Relaxed surfaces of VNb3S4O22 (P2)

Miller indices refer to the conventional cell with roughly a = 8.8 Å, b = 10.2 Å, c = 9.0 Å, beta = 109.0°. A slab's termination, or an adsorbate's site, needn't be the most stable one. Unless it was free, the lattice is the bulk crystal's, which may come from another functional.

A (001) slab (12 Nb, 88 O, 16 S and 4 V atoms), relaxed in r2SCAN+rVV10 with the first 50 atoms held:
120
Lattice="8.7564 0 0 0 10.1279 0 0 0 31.9636" pbc="T T F"
O 2.627 1.484 11.764
V 2.912 0.052 12.607
Nb 7.333 2.585 12.82
Nb 2.943 5.064 12.805
Nb 7.29 7.606 12.804
O 1.414 0.43 13.932
O 5.674 2.857 13.92
O 4.033 6.302 13.944
O 3.351 8.609 13.905
O 8.48 8.833 13.899
O 7.825 1.001 13.988
O 4.027 1.112 13.952
O 3.35 3.439 13.96
O 8.418 3.752 14.05
O 1.338 5.466 14.043
O 5.694 8.037 13.967
O 7.772 6.065 14.054
S 0.111 0.032 14.512
S 4.337 2.438 14.517
S 4.322 7.691 14.513
S 0.014 5.102 14.627
O 4.381 2.492 15.93
O 5.832 5.084 15.924
O 4.335 7.646 15.928
O 0.081 10.113 15.926
O 1.463 2.492 16.033
O 0.012 5.084 16.039
O 1.508 7.646 16.036
O 5.762 10.113 16.038
S 5.829 5.102 17.337
S 1.507 2.438 17.446
S 5.732 0.032 17.451
S 1.521 7.691 17.45
O 6.182 3.752 17.914
O 4.506 5.466 17.921
O 6.828 6.065 17.91
O 4.429 0.43 18.031
O 6.775 1.001 17.976
O 1.817 1.112 18.012
O 0.169 2.857 18.044
O 2.493 3.439 18.004
O 1.811 6.302 18.019
O 0.15 8.037 17.997
O 2.492 8.609 18.058
O 6.12 8.833 18.065
Nb 7.267 2.585 19.144
Nb 2.901 5.064 19.158
Nb 7.31 7.606 19.159
V 2.932 0.052 19.356
O 3.217 1.484 20.2
O 0.006 5.101 7.398
O 4.39 2.422 7.509
O 4.49 7.721 7.519
O 8.557 10.112 7.521
S 8.755 5.109 8.805
S 8.611 0.034 8.929
S 4.415 2.417 8.918
S 4.455 7.707 8.929
O 0.936 0.982 9.422
O 0.305 3.742 9.387
O 7.438 5.51 9.399
O 1.031 6.035 9.393
O 4.681 1.092 9.527
O 3.08 2.881 9.502
O 5.422 3.409 9.471
O 4.699 6.291 9.47
O 3.078 8.071 9.463
O 0.23 8.826 9.536
O 7.336 0.477 9.561
O 5.441 8.578 9.596
Nb 1.418 2.583 10.605
Nb 5.816 5.064 10.615
Nb 1.471 7.615 10.628
V 5.847 0.057 10.84
O 6.11 1.49 11.69
O 8.75 2.002 11.704
O 1.712 4.063 11.715
O 7.045 4.063 11.703
O 4.378 4.523 11.708
O 2.617 6.578 11.687
O 6.141 6.572 11.733
O -0.001 7.12 11.709
O 1.825 9.17 11.738
O 6.92 9.178 11.714
O 4.37 9.716 11.736
O 4.132 4.063 20.249
O 8.459 6.572 20.231
O 4.019 9.17 20.226
O 7.68 9.178 20.249
O 1.474 9.716 20.227
O 8.489 1.49 20.274
O 5.85 2.002 20.259
O 7.555 4.063 20.261
O 1.466 4.523 20.255
O 3.227 6.578 20.277
O 5.844 7.12 20.255
V 8.753 0.057 21.123
Nb 0.027 5.064 21.349
Nb 4.372 7.615 21.335
Nb 4.426 2.583 21.358
O 7.263 0.477 22.402
O 1.163 1.092 22.437
O 0.403 8.578 22.368
O 5.613 8.826 22.428
O 4.908 0.982 22.541
O 2.764 2.881 22.462
O 0.421 3.409 22.493
O 1.145 6.291 22.494
O 2.766 8.071 22.5
O 5.539 3.742 22.577
O 7.162 5.51 22.564
O 4.812 6.035 22.571
S 5.989 0.034 23.034
S 1.429 2.417 23.045
S 1.388 7.707 23.035
S 5.845 5.109 23.159
O 1.353 7.721 24.444
O 6.042 10.112 24.443
O 1.454 2.422 24.455
O 5.838 5.101 24.566

A (001) slab (18 Nb, 132 O, 24 S and 6 V atoms), relaxed in r2SCAN+rVV10 with the first 68 atoms held:
180
Lattice="8.7564 0 0 0 10.1279 0 0 0 40.4978" pbc="T T F"
O 4.381 2.492 15.93
O 5.832 5.084 15.924
O 4.335 7.646 15.928
O 0.081 10.113 15.926
O 1.463 2.492 16.033
O 0.012 5.084 16.039
O 1.508 7.646 16.036
O 5.762 10.113 16.038
S 5.829 5.102 17.337
S 1.507 2.438 17.446
S 5.732 0.032 17.451
S 1.521 7.691 17.45
O 6.182 3.752 17.914
O 4.506 5.466 17.921
O 6.828 6.065 17.91
O 4.429 0.43 18.031
O 6.775 1.001 17.976
O 1.817 1.112 18.012
O 0.169 2.857 18.044
O 2.493 3.439 18.004
O 1.811 6.302 18.019
O 0.15 8.037 17.997
O 2.492 8.609 18.058
O 6.12 8.833 18.065
Nb 7.267 2.585 19.144
Nb 2.901 5.064 19.158
Nb 7.31 7.606 19.159
V 2.932 0.052 19.356
O 3.217 1.484 20.2
O 5.843 2.009 20.249
O 4.134 4.067 20.244
O 1.465 4.515 20.249
O 8.461 6.572 20.218
O 5.843 7.117 20.249
O 4.007 9.167 20.219
O 1.465 9.723 20.249
O 8.47 1.484 20.298
O 7.553 4.067 20.254
O 3.226 6.572 20.279
O 7.68 9.167 20.278
V 8.755 0.052 21.141
Nb 0.03 5.064 21.34
Nb 4.377 7.606 21.338
Nb 4.42 2.585 21.354
O 0.438 8.609 22.439
O 5.567 8.833 22.433
O 7.258 0.43 22.467
O 4.912 1.001 22.522
O 1.114 1.112 22.486
O 2.761 2.857 22.454
O 0.437 3.439 22.494
O 1.12 6.302 22.478
O 2.781 8.037 22.501
O 5.505 3.752 22.584
O 7.181 5.466 22.577
O 4.859 6.065 22.588
S 5.955 0.032 23.047
S 1.409 7.691 23.048
S 1.424 2.438 23.051
S 5.858 5.102 23.161
O 1.468 2.492 24.465
O 2.919 5.084 24.458
O 1.422 7.646 24.462
O 5.925 10.113 24.46
O 7.306 2.492 24.567
O 5.855 5.084 24.574
O 7.352 7.646 24.57
O 2.849 10.113 24.572
O 0.051 5.082 7.419
O 8.623 0.007 7.484
O 4.443 2.425 7.503
O 4.555 7.747 7.51
S 0.05 5.078 8.827
S 8.695 0.013 8.891
S 4.426 2.423 8.913
S 4.477 7.709 8.918
O 0.986 0.942 9.431
O 0.336 3.716 9.408
O 7.467 5.483 9.406
O 1.053 6.018 9.427
O 3.091 8.063 9.423
O 7.376 0.488 9.499
O 4.689 1.097 9.526
O 3.087 2.893 9.463
O 5.426 3.42 9.483
O 4.731 6.304 9.456
O 0.222 8.797 9.487
O 5.435 8.603 9.611
Nb 5.875 5.067 10.602
V 6.012 0.073 10.722
Nb 1.481 2.553 10.661
Nb 1.524 7.634 10.652
O 6.148 1.483 11.643
O 2.661 1.49 11.742
O 8.752 1.997 11.711
O 1.724 4.069 11.719
O 7.051 4.068 11.718
O 4.402 4.532 11.715
O 2.645 6.581 11.687
O 6.149 6.585 11.724
O 0.008 7.139 11.72
O 1.854 9.166 11.699
O 6.938 9.18 11.669
O 4.392 9.726 11.763
V 3.034 0.015 12.591
Nb 7.341 2.561 12.825
Nb 2.984 5.047 12.794
Nb 7.322 7.564 12.826
O 1.373 0.42 13.897
O 5.659 2.837 13.904
O 3.329 8.602 13.915
O 8.429 8.83 13.914
O 7.791 0.999 14
O 4 1.097 13.978
O 3.34 3.425 13.959
O 1.341 5.457 14.038
O 7.77 6.038 14.046
O 4.03 6.298 13.953
O 5.682 8.039 13.953
O 8.426 3.734 14.057
S 0.106 0.036 14.512
S 4.33 2.43 14.519
S 4.323 7.689 14.513
S 0.032 5.082 14.627
S 2.899 5.082 25.871
S 2.825 0.036 25.986
S 7.357 2.43 25.979
S 7.364 7.689 25.985
O 3.261 3.734 26.441
O 3.896 0.999 26.498
O 7.687 1.097 26.52
O 8.347 3.425 26.539
O 1.59 5.457 26.46
O 3.917 6.038 26.451
O 7.657 6.298 26.545
O 6.005 8.039 26.545
O 1.558 0.42 26.601
O 6.028 2.837 26.594
O 8.358 8.602 26.583
O 3.258 8.83 26.584
Nb 4.346 2.561 27.673
Nb 8.703 5.047 27.703
Nb 4.365 7.564 27.672
V 8.653 0.015 27.907
O 7.295 9.726 28.734
O 0.27 1.49 28.755
O 2.935 1.997 28.787
O 1.206 4.069 28.779
O 4.636 4.068 28.78
O 7.285 4.532 28.783
O 0.286 6.581 28.811
O 5.538 6.585 28.774
O 2.922 7.139 28.778
O 1.076 9.166 28.799
O 4.749 9.18 28.828
O 5.539 1.483 28.855
V 5.675 0.073 29.776
Nb 1.449 2.553 29.836
Nb 1.406 7.634 29.846
Nb 5.812 5.067 29.896
O 6.252 8.603 30.886
O 4.311 0.488 30.998
O 6.998 1.097 30.972
O 8.6 2.893 31.034
O 6.261 3.42 31.014
O 6.956 6.304 31.042
O 2.709 8.797 31.011
O 1.945 0.942 31.066
O 2.595 3.716 31.089
O 4.22 5.483 31.092
O 1.877 6.018 31.071
O 8.596 8.063 31.075
S 2.992 0.013 31.607
S 7.261 2.423 31.584
S 7.21 7.709 31.58
S 2.88 5.078 31.671
O 3.064 0.007 33.014
O 7.244 2.425 32.995
O 7.132 7.747 32.988
O 2.879 5.082 33.079
